Relaxed point defects in P2S3 (P21/c)

Each is one defect in a periodic cell, named by the atoms that it adds and removes. Nearby atoms may have rearranged, and its site needn't be the most stable one. Unless it was free, the lattice is the bulk crystal's, which may come from another functional.

Hf in place of one P atom (HfP31S48, charge +1), loosely relaxed in HSE06:
80
Lattice="-4.3182 0 -11.1581 0 -11.9927 0 -13.9834 0 0.1037" pbc="T T T"
P -6.512 -11.344 -10.555
P -13.346 -11.575 -10.485
S -8.478 -4.316 -10.477
S -17.495 -4.512 -10.278
S -14.168 -3.016 -10.276
S -4.653 -10.402 -10.246
S -11.399 -10.94 -10.018
S -11.475 -4.815 -9.683
P -6.248 -1.336 -9.443
S -14.527 -10.316 -9.298
S -7.785 -10.28 -9.257
P -5.224 -5.133 -9.294
Hf -15.437 -5.128 -9.223
P -13.475 -1.481 -9.203
P -9.51 -5.096 -9.08
S -5.009 -7.126 -8.725
S -4.279 -1.174 -8.74
S -9.149 -7.096 -8.628
S -15.673 -7.384 -8.456
S -11.553 -1.773 -8.493
P -3.938 -11.138 -8.433
P -12.837 -5.553 -8.272
P -10.914 -11.794 -8.158
S -12.367 -7.527 -7.867
S -7.438 -1.07 -7.725
S -14.713 -1.065 -7.607
P -14.206 -11.017 -7.354
P -7.257 -11.015 -7.381
P -3.411 -7.208 -7.377
S -5.064 -4.265 -7.389
S -9.219 -4.215 -7.218
S -15.674 -4.113 -7.08
P -10.453 -7.401 -7.004
S -5.303 -10.503 -6.921
S -12.223 -10.875 -6.767
P -3.401 -5.121 -6.465
S -12.444 -4.634 -6.454
S -8.382 -10.334 -5.984
S -15.276 -10.199 -6.013
P -10.509 -5.336 -5.999
S -3.242 -1.669 -5.239
S -10.21 -1.761 -5.127
P -14.839 -6.735 -4.767
P -8.053 -6.826 -4.697
S -6.148 -7.634 -4.407
S -12.945 -7.553 -4.319
S -13.295 -1.354 -4.291
S -6.278 -1.271 -4.306
P -7.778 -4.649 -4.036
P -11.324 -1.01 -3.757
P -4.286 -0.998 -3.785
S -2.192 -7.854 -3.707
P -14.817 -4.726 -3.651
S -10.955 -10.987 -3.375
S -5.798 -4.643 -3.366
S -3.95 -10.994 -3.28
S -9.273 -7.649 -3.184
P -5.393 -6.593 -2.756
S -12.882 -4.731 -2.845
P -7.621 -0.652 -2.775
P -14.663 -0.587 -2.844
S -14.132 -10.601 -2.487
P -12.443 -6.734 -2.469
S -7.097 -10.689 -2.262
S -8.922 -4.582 -2.259
S -2.103 -5.076 -2.112
S -3.838 -1.923 -1.97
S -10.936 -1.813 -1.88
P -1.836 -7.115 -1.79
P -12.191 -10.64 -1.706
P -8.666 -6.496 -1.558
P -5.124 -10.784 -1.547
S -13.872 -7.486 -1.092
S -6.712 -7.009 -1.108
S -6.982 -1.645 -1.05
S -14.084 -1.435 -1.024
P -5.059 -0.885 -0.618
P -12.166 -0.664 -0.625
S -2.979 -7.881 -0.459
S -9.801 -6.839 0.028

Ge in place of one P atom (GeP31S48, charge -1), loosely relaxed in r2SCAN+rVV10:
80
Lattice="-4.3182 0 -11.1581 0 -11.9927 0 -13.9834 0 0.1037" pbc="T T T"
S -15.41 -4.209 -10.867
S -8.813 -4.285 -10.748
P -13.339 -11.27 -10.476
P -6.342 -11.276 -10.505
S -4.393 -10.548 -10.074
S -11.398 -10.51 -10.033
S -4.814 -4.66 -9.952
S -11.881 -4.735 -9.863
P -13.311 -1.356 -9.462
P -6.337 -1.37 -9.495
Ge -16.615 -4.989 -9.34
P -9.882 -5.014 -9.328
S -14.594 -10.178 -9.184
S -7.573 -10.163 -9.203
S -9.492 -7.034 -8.879
S -16.316 -7.169 -8.771
S -4.374 -1.473 -8.72
S -11.352 -1.422 -8.677
P -13.245 -5.458 -8.354
P -6.091 -5.385 -8.435
P -3.815 -11.493 -8.29
P -10.805 -11.439 -8.245
S -5.55 -7.375 -8.009
S -12.657 -7.428 -7.911
S -7.539 -1.061 -7.778
S -14.526 -1.069 -7.749
S -9.437 -4.149 -7.46
P -14.176 -11.035 -7.306
P -7.168 -11.03 -7.329
S -16.227 -4.138 -7.264
P -10.69 -7.327 -7.161
P -3.582 -7.345 -7.212
S -12.185 -10.723 -6.761
S -5.175 -10.746 -6.799
S -12.63 -4.513 -6.572
S -5.478 -4.498 -6.622
P -3.529 -5.268 -6.182
P -10.677 -5.238 -6.151
S -15.242 -10.31 -5.882
S -8.235 -10.292 -5.913
S -3.078 -1.69 -5.174
S -10.069 -1.637 -5.193
P -7.666 -6.715 -4.938
P -14.684 -6.739 -4.832
S -5.737 -7.478 -4.48
S -12.72 -7.422 -4.368
S -6.132 -1.262 -4.294
S -13.128 -1.218 -4.283
P -7.643 -4.653 -3.888
P -14.733 -4.656 -3.824
P -4.139 -0.958 -3.756
S -8.937 -7.815 -3.652
P -11.127 -0.941 -3.748
S -1.915 -7.865 -3.627
S -3.789 -10.924 -3.302
S -10.755 -10.927 -3.239
S -5.689 -4.589 -3.1
S -12.781 -4.513 -3.035
P -14.486 -0.529 -2.766
P -7.508 -0.548 -2.807
P -5.156 -6.572 -2.68
P -12.153 -6.458 -2.581
S -6.962 -10.565 -2.372
S -13.91 -10.565 -2.286
S -8.874 -4.952 -2.191
S -1.945 -4.977 -2.208
S -10.726 -1.892 -1.925
S -3.72 -1.822 -1.881
P -8.539 -6.988 -1.759
P -1.521 -6.988 -1.755
P -5.001 -10.642 -1.591
P -11.953 -10.702 -1.503
S -6.551 -7.286 -1.201
S -13.507 -7.225 -1.092
S -13.907 -1.522 -1.008
S -6.916 -1.482 -1.02
P -11.943 -0.833 -0.564
P -4.973 -0.733 -0.578
S -9.615 -7.772 -0.375
S -2.59 -7.747 -0.351

Ge in place of one P atom (GeP31S48, charge +1), loosely relaxed in r2SCAN+rVV10:
80
Lattice="-4.3182 0 -11.1581 0 -11.9927 0 -13.9834 0 0.1037" pbc="T T T"
P -13.216 -11.263 -10.82
S -8.746 -4.326 -10.744
S -15.59 -4.173 -10.561
P -6.103 -11.154 -10.287
S -11.407 -10.499 -10.004
S -4.219 -10.288 -9.908
S -11.806 -4.796 -9.868
S -4.7 -4.569 -9.858
P -13.312 -1.401 -9.937
S -14.647 -10.211 -9.627
P -9.805 -5.058 -9.32
P -16.712 -4.934 -9.192
P -6.102 -1.257 -9.177
S -7.506 -10.098 -9.109
S -9.394 -7.069 -8.857
S -16.433 -6.988 -8.811
S -11.534 -1.485 -8.796
P -13.16 -5.542 -8.367
P -6.129 -5.254 -8.395
S -14.773 -1.262 -8.36
S -4.208 -1.418 -8.298
P -11.099 -11.52 -8.187
S -5.659 -7.263 -8.018
P -14.488 -11.278 -7.882
Ge -3.924 -11.236 -7.898
S -12.559 -7.5 -7.927
S -7.461 -0.956 -7.578
S -9.41 -4.172 -7.456
S -16.29 -4.171 -7.274
P -7.277 -10.896 -7.177
P -3.707 -7.28 -7.235
P -10.602 -7.375 -7.142
S -12.744 -10.898 -6.849
S -15.974 -10.607 -6.65
S -12.595 -4.589 -6.583
S -5.523 -4.414 -6.568
S -5.383 -10.421 -6.408
P -10.633 -5.284 -6.139
P -3.617 -5.252 -6.128
S -8.527 -10.209 -5.904
S -10.328 -1.663 -5.44
P -7.676 -6.674 -4.874
S -2.789 -1.807 -4.937
P -14.628 -6.795 -4.847
S -5.722 -7.404 -4.462
S -12.681 -7.527 -4.397
S -5.883 -1.305 -4.296
S -13.31 -1.348 -4.18
P -11.27 -0.98 -3.914
P -14.632 -4.712 -3.833
P -7.657 -4.6 -3.826
S -1.892 -7.895 -3.657
S -8.9 -7.8 -3.569
P -3.938 -1.027 -3.603
S -10.895 -10.938 -3.541
S -3.57 -10.993 -3.178
S -5.693 -4.531 -3.056
S -12.672 -4.619 -3.049
P -7.37 -0.502 -2.97
P -5.126 -6.508 -2.656
P -12.11 -6.588 -2.603
S -6.802 -10.529 -2.492
P -14.476 -0.661 -2.496
S -13.952 -10.643 -2.215
S -1.871 -5.01 -2.235
S -8.858 -4.925 -2.113
S -10.592 -1.82 -2.115
P -1.495 -7.029 -1.77
P -11.903 -10.637 -1.713
P -8.481 -6.948 -1.695
S -3.684 -1.865 -1.691
P -4.907 -10.646 -1.566
S -6.489 -7.262 -1.167
S -13.486 -7.303 -1.107
S -6.925 -1.442 -1.127
S -13.628 -1.503 -0.775
P -11.67 -0.712 -0.688
P -5.01 -0.725 -0.52
S -2.578 -7.755 -0.361
S -9.558 -7.666 -0.272

Ge in place of one P atom (GeP31S48, charge -3), loosely relaxed in r2SCAN+rVV10:
80
Lattice="-4.3182 0 -11.1581 0 -11.9927 0 -13.9834 0 0.1037" pbc="T T T"
S -15.468 -4.444 -10.915
P -13.776 -11.618 -10.822
S -8.805 -4.298 -10.739
P -6.323 -11.326 -10.56
S -4.401 -10.567 -10.079
S -11.09 -10.362 -10.126
S -11.874 -4.776 -9.863
S -4.869 -4.728 -9.937
P -6.319 -1.397 -9.563
P -13.451 -1.452 -9.533
S -14.534 -10.207 -9.414
Ge -16.664 -5.111 -9.332
P -9.874 -5.019 -9.314
S -7.575 -10.206 -9.242
S -9.476 -7.03 -8.856
S -11.474 -1.434 -8.848
S -16.361 -7.273 -8.682
S -4.377 -1.487 -8.736
P -10.732 -11.431 -8.471
P -6.126 -5.425 -8.404
P -3.829 -11.509 -8.302
P -13.233 -5.48 -8.345
S -12.648 -7.443 -7.885
S -5.611 -7.412 -7.939
S -7.534 -1.09 -7.819
S -14.591 -1.028 -7.804
P -14.143 -10.978 -7.489
S -9.464 -4.122 -7.456
P -7.187 -11.062 -7.378
S -16.253 -4.182 -7.283
P -3.643 -7.375 -7.132
P -10.678 -7.324 -7.14
S -12.167 -10.749 -6.927
S -5.202 -10.777 -6.806
S -12.635 -4.506 -6.577
S -5.52 -4.498 -6.607
P -3.567 -5.265 -6.174
S -15.223 -10.145 -6.116
P -10.683 -5.228 -6.141
S -8.271 -10.319 -5.969
S -3.051 -1.663 -5.15
P -7.639 -6.685 -4.96
S -10.095 -1.783 -4.957
P -14.632 -6.713 -4.808
S -5.714 -7.469 -4.51
S -12.667 -7.371 -4.323
S -6.119 -1.249 -4.305
S -13.143 -1.166 -4.131
P -7.605 -4.627 -3.907
P -14.716 -4.629 -3.794
S -8.905 -7.785 -3.678
P -4.132 -0.929 -3.741
S -1.853 -7.872 -3.627
P -11.165 -0.973 -3.56
S -3.816 -10.897 -3.3
S -10.696 -10.936 -3.185
S -5.645 -4.571 -3.127
S -12.774 -4.446 -2.999
P -7.502 -0.541 -2.809
P -5.122 -6.559 -2.718
P -14.572 -0.515 -2.564
P -12.133 -6.383 -2.531
S -6.976 -10.556 -2.386
S -1.929 -4.979 -2.186
S -8.831 -4.921 -2.209
S -13.809 -10.528 -2.14
S -3.731 -1.777 -1.872
P -8.491 -6.965 -1.784
P -1.498 -6.987 -1.75
S -10.802 -1.833 -1.676
P -5.033 -10.611 -1.555
P -11.842 -10.577 -1.44
S -6.5 -7.27 -1.234
S -13.491 -7.183 -1.064
S -6.912 -1.464 -1.029
S -14.231 -1.621 -0.933
P -4.996 -0.676 -0.552
S -9.534 -7.761 -0.395
S -2.578 -7.761 -0.362
P -11.542 -0.465 -0.212

Ge in place of one P atom (GeP31S48, charge -2, atomic moments summing to 0.6 μB), loosely relaxed in r2SCAN+rVV10:
80
Lattice="-4.3182 0 -11.1581 0 -11.9927 0 -13.9834 0 0.1037" pbc="T T T"
S -15.5 -4.3 -10.897
P -13.646 -11.538 -10.677
S -8.79 -4.318 -10.742
P -6.287 -11.29 -10.529
S -11.338 -10.519 -10.159
S -4.363 -10.545 -10.025
S -11.86 -4.779 -9.879
S -4.878 -4.695 -9.916
P -13.39 -1.447 -9.483
P -6.313 -1.373 -9.518
S -14.603 -10.219 -9.324
S -7.568 -10.185 -9.252
Ge -16.668 -5.052 -9.327
P -9.866 -5.041 -9.324
S -9.469 -7.052 -8.851
S -11.405 -1.467 -8.791
S -16.359 -7.22 -8.708
S -4.381 -1.466 -8.667
P -10.794 -11.449 -8.449
P -13.235 -5.484 -8.371
P -6.155 -5.408 -8.403
P -3.837 -11.487 -8.224
S -5.616 -7.392 -7.953
S -12.653 -7.444 -7.898
S -14.551 -1.059 -7.752
S -7.562 -1.065 -7.82
S -9.451 -4.16 -7.46
P -14.144 -11.005 -7.42
P -7.218 -11.034 -7.369
S -16.26 -4.174 -7.26
P -3.642 -7.363 -7.161
P -10.686 -7.336 -7.143
S -12.153 -10.756 -6.891
S -5.243 -10.742 -6.769
S -12.643 -4.514 -6.599
S -5.531 -4.51 -6.596
P -3.576 -5.272 -6.164
P -10.695 -5.24 -6.149
S -8.324 -10.297 -5.98
S -15.199 -10.189 -6.027
S -10.132 -1.719 -5.073
S -2.983 -1.67 -5.126
P -7.651 -6.701 -4.961
P -14.661 -6.718 -4.824
S -5.73 -7.495 -4.505
S -12.692 -7.377 -4.346
S -6.062 -1.299 -4.328
S -13.17 -1.148 -4.172
P -7.616 -4.646 -3.899
P -14.737 -4.631 -3.822
S -8.928 -7.792 -3.682
P -4.09 -0.954 -3.732
S -1.882 -7.848 -3.619
P -11.171 -0.94 -3.646
S -3.793 -10.918 -3.281
S -10.739 -10.905 -3.23
S -5.659 -4.604 -3.11
S -12.79 -4.454 -3.035
P -7.489 -0.59 -2.883
P -5.14 -6.594 -2.706
P -12.144 -6.388 -2.562
P -14.505 -0.491 -2.583
S -6.983 -10.598 -2.454
S -13.862 -10.497 -2.173
S -1.934 -4.965 -2.198
S -8.851 -4.933 -2.206
P -8.525 -6.978 -1.783
S -10.738 -1.834 -1.799
S -3.728 -1.798 -1.845
P -1.498 -6.971 -1.744
P -5.056 -10.639 -1.589
P -11.885 -10.599 -1.469
S -6.538 -7.298 -1.234
S -13.486 -7.173 -1.069
S -6.941 -1.502 -1.072
S -13.969 -1.488 -0.903
P -5.032 -0.715 -0.568
S -9.591 -7.765 -0.399
P -11.685 -0.586 -0.37
S -2.562 -7.74 -0.341

Ge in place of one P atom (GeP31S48, atomic moments summing to 0.6 μB), loosely relaxed in r2SCAN+rVV10:
80
Lattice="-4.3182 0 -11.1581 0 -11.9927 0 -13.9834 0 0.1037" pbc="T T T"
S -15.695 -4.322 -10.7
S -8.713 -4.289 -10.748
P -13.261 -11.28 -10.534
P -6.204 -11.166 -10.452
S -4.3 -10.385 -10.114
S -11.351 -10.521 -9.985
S -4.781 -4.772 -9.939
S -11.775 -4.718 -9.858
P -13.267 -1.373 -9.526
P -6.225 -1.296 -9.42
S -14.566 -10.194 -9.267
P -16.774 -5.048 -9.285
P -9.778 -5.019 -9.327
S -7.514 -10.111 -9.173
S -9.433 -7.047 -8.88
S -16.412 -7.07 -8.818
S -4.309 -1.549 -8.695
S -11.352 -1.438 -8.638
P -6.156 -5.477 -8.445
P -13.15 -5.43 -8.363
P -10.823 -11.457 -8.181
Ge -3.707 -11.408 -8.128
S -5.602 -7.445 -7.991
S -12.61 -7.41 -7.939
S -14.548 -1.092 -7.852
S -7.463 -0.991 -7.724
P -14.218 -11.066 -7.397
S -16.362 -4.186 -7.407
S -9.356 -4.165 -7.449
P -7.164 -10.948 -7.265
P -3.647 -7.35 -7.211
P -10.645 -7.339 -7.169
S -12.279 -10.745 -6.736
S -5.58 -4.528 -6.661
S -5.249 -10.591 -6.6
S -12.55 -4.505 -6.574
P -3.636 -5.263 -6.206
S -15.434 -10.358 -6.062
P -10.606 -5.259 -6.147
S -8.381 -10.254 -5.938
S -3.138 -1.71 -5.221
S -10.009 -1.716 -5.103
P -7.696 -6.759 -4.914
P -14.682 -6.715 -4.871
S -5.739 -7.469 -4.475
S -12.743 -7.475 -4.434
S -13.094 -1.327 -4.258
S -6.178 -1.238 -4.281
P -7.699 -4.664 -3.921
P -14.649 -4.645 -3.825
P -4.17 -0.97 -3.778
S -1.956 -7.82 -3.692
P -11.11 -0.988 -3.705
S -8.922 -7.855 -3.593
S -10.789 -10.945 -3.288
S -3.762 -10.95 -3.317
S -5.738 -4.54 -3.152
S -12.69 -4.591 -3.041
P -14.492 -0.603 -2.789
P -7.505 -0.5 -2.76
P -5.155 -6.502 -2.705
P -12.158 -6.576 -2.625
S -13.984 -10.599 -2.41
S -6.913 -10.528 -2.335
S -8.898 -4.954 -2.198
S -1.888 -4.951 -2.232
S -3.719 -1.845 -1.915
P -1.553 -6.985 -1.798
S -10.711 -1.815 -1.814
P -8.511 -6.97 -1.73
P -12.034 -10.631 -1.599
P -4.94 -10.644 -1.587
S -13.548 -7.302 -1.153
S -6.51 -7.228 -1.198
S -13.913 -1.475 -0.968
S -6.887 -1.46 -0.992
P -4.923 -0.741 -0.583
P -11.984 -0.699 -0.541
S -2.643 -7.708 -0.393
S -9.567 -7.703 -0.302

Ge in place of one P atom (GeP31S48, charge +1), loosely relaxed in HSE06:
80
Lattice="-4.3182 0 -11.1581 0 -11.9927 0 -13.9834 0 0.1037" pbc="T T T"
P -13.222 -11.27 -10.807
S -8.759 -4.314 -10.711
S -15.61 -4.173 -10.533
P -6.077 -11.153 -10.278
S -11.437 -10.504 -9.99
S -4.201 -10.288 -9.908
P -13.315 -1.386 -9.933
S -11.805 -4.787 -9.838
S -4.705 -4.568 -9.839
S -14.656 -10.217 -9.639
P -9.816 -5.044 -9.293
P -16.729 -4.931 -9.17
P -6.078 -1.228 -9.189
S -7.465 -10.093 -9.111
S -16.442 -6.968 -8.81
S -9.406 -7.039 -8.845
S -11.563 -1.467 -8.78
P -13.147 -5.527 -8.355
P -6.107 -5.262 -8.387
S -14.783 -1.25 -8.386
S -4.194 -1.39 -8.311
P -11.15 -11.51 -8.177
S -5.642 -7.258 -8.014
P -14.505 -11.282 -7.907
Ge -3.926 -11.227 -7.912
S -12.548 -7.474 -7.918
S -7.421 -0.933 -7.593
S -9.428 -4.164 -7.445
S -16.304 -4.17 -7.275
P -7.245 -10.889 -7.197
P -3.701 -7.261 -7.238
P -10.605 -7.345 -7.139
S -12.78 -10.902 -6.867
S -15.98 -10.629 -6.671
S -12.586 -4.593 -6.574
S -5.517 -4.426 -6.566
S -5.366 -10.417 -6.427
P -10.639 -5.282 -6.141
P -3.624 -5.255 -6.14
S -8.512 -10.216 -5.941
S -10.34 -1.655 -5.418
P -7.672 -6.673 -4.866
S -2.809 -1.795 -4.925
P -14.621 -6.796 -4.841
S -5.732 -7.398 -4.469
S -12.689 -7.519 -4.4
S -5.897 -1.31 -4.272
S -13.301 -1.347 -4.15
P -11.271 -0.981 -3.892
P -14.631 -4.738 -3.838
P -7.654 -4.628 -3.827
S -1.877 -7.9 -3.663
S -8.883 -7.804 -3.574
P -3.958 -1.03 -3.593
S -10.896 -10.959 -3.524
S -3.586 -11.014 -3.181
S -12.688 -4.638 -3.054
S -5.706 -4.549 -3.061
P -7.352 -0.507 -2.943
P -5.146 -6.515 -2.667
P -12.128 -6.595 -2.609
S -6.791 -10.543 -2.483
P -14.46 -0.662 -2.491
S -13.932 -10.659 -2.207
S -1.862 -5.036 -2.249
S -8.849 -4.95 -2.124
S -10.603 -1.824 -2.108
P -1.489 -7.037 -1.797
P -11.897 -10.663 -1.704
P -8.469 -6.956 -1.717
S -3.697 -1.87 -1.704
P -4.906 -10.663 -1.574
S -6.488 -7.264 -1.188
S -13.493 -7.31 -1.134
S -6.908 -1.425 -1.106
S -13.62 -1.494 -0.773
P -11.671 -0.716 -0.692
P -5 -0.716 -0.535
S -2.572 -7.755 -0.393
S -9.541 -7.674 -0.3

Ge in place of one P atom (GeP31S48, atomic moments summing to 0.6 μB), relaxed in HSE06:
80
Lattice="-4.3182 0 -11.1581 0 -11.9927 0 -13.9834 0 0.1037" pbc="T T T"
S -15.707 -4.314 -10.665
S -8.729 -4.29 -10.714
P -13.252 -11.281 -10.525
P -6.205 -11.173 -10.443
S -4.305 -10.397 -10.119
S -11.358 -10.522 -9.99
S -4.779 -4.758 -9.913
S -11.778 -4.71 -9.836
P -13.273 -1.347 -9.522
P -6.223 -1.269 -9.419
S -14.552 -10.189 -9.28
P -16.785 -5.037 -9.257
P -9.795 -5.014 -9.302
S -7.492 -10.105 -9.169
S -9.442 -7.025 -8.877
S -16.421 -7.042 -8.813
S -4.311 -1.523 -8.693
S -11.374 -1.419 -8.639
P -6.138 -5.468 -8.436
P -13.137 -5.424 -8.358
P -10.855 -11.448 -8.188
Ge -3.725 -11.399 -8.148
S -5.586 -7.425 -7.992
S -12.591 -7.39 -7.941
S -14.548 -1.075 -7.86
S -7.45 -0.975 -7.728
P -14.214 -11.063 -7.429
S -16.381 -4.178 -7.399
S -9.38 -4.161 -7.444
P -7.148 -10.949 -7.285
P -10.643 -7.316 -7.172
P -3.647 -7.325 -7.214
S -12.289 -10.735 -6.758
S -5.57 -4.534 -6.656
S -5.235 -10.591 -6.621
S -12.544 -4.517 -6.573
P -10.615 -5.264 -6.154
P -3.643 -5.266 -6.212
S -15.435 -10.363 -6.108
S -8.359 -10.26 -5.966
S -3.135 -1.709 -5.179
S -10.031 -1.713 -5.082
P -7.687 -6.752 -4.907
P -14.675 -6.717 -4.863
S -5.745 -7.456 -4.477
S -12.752 -7.47 -4.436
S -6.163 -1.244 -4.256
S -13.101 -1.33 -4.239
P -7.701 -4.686 -3.917
P -14.647 -4.672 -3.829
S -1.938 -7.827 -3.695
P -11.128 -0.992 -3.69
P -4.171 -0.979 -3.744
S -8.9 -7.859 -3.598
S -10.801 -10.968 -3.288
S -3.763 -10.974 -3.304
S -5.757 -4.561 -3.148
S -12.706 -4.612 -3.045
P -14.48 -0.609 -2.78
P -7.486 -0.507 -2.759
P -5.171 -6.509 -2.707
P -12.173 -6.583 -2.634
S -13.964 -10.62 -2.409
S -6.89 -10.55 -2.336
S -8.89 -4.975 -2.202
S -1.878 -4.975 -2.243
S -3.742 -1.852 -1.897
P -8.497 -6.973 -1.755
P -1.537 -6.989 -1.824
S -10.738 -1.819 -1.818
P -12.03 -10.66 -1.603
P -4.936 -10.67 -1.584
S -13.545 -7.308 -1.175
S -6.511 -7.234 -1.217
S -13.906 -1.47 -0.967
S -6.885 -1.445 -0.99
P -11.991 -0.701 -0.55
P -4.937 -0.738 -0.581
S -2.625 -7.71 -0.427
S -9.554 -7.7 -0.334

Ge in place of one P atom (GeP31S48, charge -1), loosely relaxed in HSE06:
80
Lattice="-4.3182 0 -11.1581 0 -11.9927 0 -13.9834 0 0.1037" pbc="T T T"
S -15.721 -4.334 -10.677
S -8.748 -4.309 -10.73
P -13.254 -11.257 -10.455
P -6.339 -11.246 -10.51
S -4.427 -10.488 -10.203
S -11.306 -10.55 -10.056
S -4.799 -4.774 -9.921
S -11.786 -4.728 -9.829
P -6.337 -1.302 -9.462
P -13.263 -1.316 -9.44
P -16.807 -5.045 -9.269
P -9.8 -5.019 -9.301
S -7.577 -10.13 -9.223
S -14.448 -10.145 -9.139
S -9.437 -7.021 -8.851
S -16.439 -7.049 -8.826
S -4.417 -1.496 -8.755
S -11.306 -1.435 -8.708
P -6.148 -5.486 -8.441
P -10.681 -11.483 -8.294
P -13.142 -5.433 -8.347
Ge -3.594 -11.392 -8.205
S -5.603 -7.446 -8.001
S -12.578 -7.389 -7.909
S -7.535 -0.958 -7.753
S -14.42 -1.004 -7.712
S -9.384 -4.139 -7.453
S -16.405 -4.178 -7.415
P -14.005 -10.996 -7.282
P -7.193 -10.929 -7.317
P -3.66 -7.351 -7.228
P -10.631 -7.297 -7.139
S -12.009 -10.742 -6.793
S -5.301 -10.58 -6.702
S -5.58 -4.555 -6.66
S -12.552 -4.498 -6.575
P -3.651 -5.285 -6.231
P -10.617 -5.229 -6.155
S -8.478 -10.233 -6.042
S -15.009 -10.244 -5.837
S -3.145 -1.724 -5.201
S -10.016 -1.743 -4.985
P -7.686 -6.779 -4.914
P -14.676 -6.712 -4.864
S -5.746 -7.482 -4.477
S -12.753 -7.461 -4.428
S -6.179 -1.25 -4.293
S -13.085 -1.316 -4.231
P -7.7 -4.705 -3.937
P -14.651 -4.661 -3.841
P -4.188 -0.99 -3.774
S -1.945 -7.81 -3.692
S -8.902 -7.878 -3.602
P -11.131 -0.997 -3.619
S -3.781 -10.985 -3.34
S -10.815 -10.973 -3.201
S -5.758 -4.575 -3.163
S -12.712 -4.593 -3.052
P -14.496 -0.598 -2.801
P -7.497 -0.508 -2.793
P -5.176 -6.522 -2.714
P -12.182 -6.563 -2.633
S -13.987 -10.617 -2.404
S -6.897 -10.555 -2.373
S -1.881 -4.956 -2.252
S -8.892 -4.982 -2.221
S -3.764 -1.853 -1.921
P -8.508 -6.98 -1.764
P -1.545 -6.97 -1.823
S -10.79 -1.816 -1.736
P -4.944 -10.674 -1.613
P -12.085 -10.67 -1.532
S -13.553 -7.29 -1.177
S -6.522 -7.235 -1.223
S -13.975 -1.485 -0.989
S -6.901 -1.44 -1.023
P -4.952 -0.733 -0.599
P -12.084 -0.705 -0.485
S -2.631 -7.689 -0.426
S -9.565 -7.697 -0.339

Ge in place of one P atom (GeP31S48, charge -2, atomic moments summing to 0.5 μB), relaxed in HSE06:
80
Lattice="-4.3182 0 -11.1581 0 -11.9927 0 -13.9834 0 0.1037" pbc="T T T"
S -15.626 -4.361 -10.602
S -8.809 -4.217 -10.571
P -6.336 -11.254 -10.516
P -13.228 -11.259 -10.444
S -4.439 -10.465 -10.218
S -11.276 -10.57 -10.034
S -4.733 -4.766 -9.949
S -11.825 -4.772 -9.651
P -6.298 -1.323 -9.49
P -13.26 -1.329 -9.444
S -7.582 -10.16 -9.22
P -16.763 -5.06 -9.226
P -9.833 -5.005 -9.152
S -14.415 -10.134 -9.133
S -16.435 -7.067 -8.772
S -9.409 -7.021 -8.795
S -4.374 -1.482 -8.784
S -11.303 -1.472 -8.712
P -6.138 -5.467 -8.51
P -10.675 -11.527 -8.275
Ge -3.583 -11.366 -8.235
S -5.629 -7.433 -8.058
P -13.142 -5.468 -8.097
S -12.517 -7.454 -7.756
S -7.495 -1 -7.78
S -14.422 -1.003 -7.72
S -16.418 -4.205 -7.362
P -13.987 -11.003 -7.282
P -7.17 -10.972 -7.321
S -9.367 -4.186 -7.285
P -3.717 -7.355 -7.206
P -10.544 -7.387 -7.059
S -11.992 -10.781 -6.769
S -5.282 -10.596 -6.725
S -5.628 -4.538 -6.715
S -12.569 -4.527 -6.398
P -3.729 -5.296 -6.211
S -8.437 -10.315 -6.015
P -10.329 -5.47 -5.914
S -14.999 -10.253 -5.841
S -3.176 -1.704 -5.2
P -7.958 -6.548 -5.125
S -10.04 -1.713 -4.975
P -14.608 -6.69 -4.866
S -5.773 -7.439 -4.623
S -12.716 -7.47 -4.357
S -6.208 -1.197 -4.304
S -13.1 -1.314 -4.215
P -7.794 -4.605 -3.999
P -14.608 -4.65 -3.842
P -4.216 -0.968 -3.771
S -8.934 -7.817 -3.747
S -1.941 -7.781 -3.734
P -11.149 -0.968 -3.607
S -3.791 -10.971 -3.325
S -5.829 -4.505 -3.29
S -10.851 -10.94 -3.192
S -12.704 -4.599 -2.967
P -5.198 -6.485 -2.929
P -14.512 -0.599 -2.788
P -7.517 -0.456 -2.798
P -12.209 -6.575 -2.546
S -14.029 -10.61 -2.396
S -6.907 -10.509 -2.364
S -8.937 -4.966 -2.263
S -1.897 -4.939 -2.282
P -8.495 -6.977 -1.889
P -1.602 -6.956 -1.852
S -3.801 -1.846 -1.924
S -10.808 -1.788 -1.722
P -4.956 -10.652 -1.6
P -12.124 -10.644 -1.525
S -6.506 -7.183 -1.371
S -13.633 -7.3 -1.135
S -13.992 -1.482 -0.973
S -6.935 -1.414 -1.035
P -4.983 -0.72 -0.602
S -9.523 -7.777 -0.476
S -2.741 -7.662 -0.488
P -12.108 -0.679 -0.477
